Relaxed point defects in Si3GeCuAs3 (Pmn21)

Each is one defect in a periodic cell, named by the atoms that it adds and removes. Nearby atoms may have rearranged, and its site needn't be the most stable one. Unless it was free, the lattice is the bulk crystal's, which may come from another functional.

One Cu vacancy (As24Cu7Ge8Si24), relaxed in r2SCAN:
63
Lattice="7.7182 6.7273 -6.4384 7.7182 -6.7273 -6.4384 -7.7182 -6.7273 -6.4384" pbc="T T T"
As 5.704 -5.605 -16.92
Si 5.834 -7.833 -16.102
Ge 7.718 -4.454 -16.149
Cu 3.861 -4.444 -16.016
Si 3.849 -4.499 -13.754
As 5.856 -7.852 -13.687
As 1.841 -1.116 -13.691
As 5.879 -1.13 -13.701
As 9.557 -1.13 -13.701
As 13.595 -1.116 -13.691
As 1.695 -7.915 -13.632
As 7.718 -4.487 -13.636
Ge 3.806 -8.952 -12.909
Si 1.972 -5.663 -12.906
Si 5.742 -5.614 -12.886
Ge 3.857 -2.244 -12.894
Ge 11.579 -2.244 -12.894
Cu 0 -2.28 -12.793
Cu 7.718 -2.283 -12.789
Si 0 -8.964 -10.667
As -2.018 -5.609 -10.483
As 2.018 -5.609 -10.483
As 5.709 -5.597 -10.465
Si 0 -2.234 -10.533
Si 7.718 -2.236 -10.53
As 2.014 1.123 -10.481
As 5.703 1.114 -10.463
As 9.733 1.114 -10.463
As 3.852 -8.959 -10.412
As 3.868 -2.23 -10.396
As 11.569 -2.23 -10.396
Si -1.849 -7.849 -9.7
Si 1.849 -7.849 -9.7
Si 5.833 -7.833 -9.667
Ge 0 -4.489 -9.68
Si 1.884 -1.105 -9.663
Ge 7.718 2.244 -9.671
Ge 7.718 -4.479 -9.627
Cu -3.854 -4.447 -9.571
Cu 3.854 -4.447 -9.571
Si 5.844 -1.108 -9.619
Si 9.593 -1.108 -9.619
Cu 3.857 2.283 -9.578
Si -3.864 -4.489 -7.308
Si 3.864 -4.489 -7.308
Si 3.869 2.228 -7.315
As 0 -4.494 -7.186
As 6.023 -1.188 -7.194
As 1.862 -1.124 -7.249
As 7.718 2.234 -7.179
As 7.718 -4.365 -7.129
Si -5.771 -5.601 -6.463
Si 5.771 -5.601 -6.463
Ge 3.912 -2.224 -6.471
Si 5.746 1.065 -6.467
Si -1.98 -5.626 -6.446
Si 1.98 -5.626 -6.446
Cu 0 -2.276 -6.362
Si 1.977 1.113 -6.448
Si 0 -2.235 -4.101
As 3.867 -2.232 -3.974
As 2.009 1.131 -4.027
Si 1.885 -1.105 -3.228
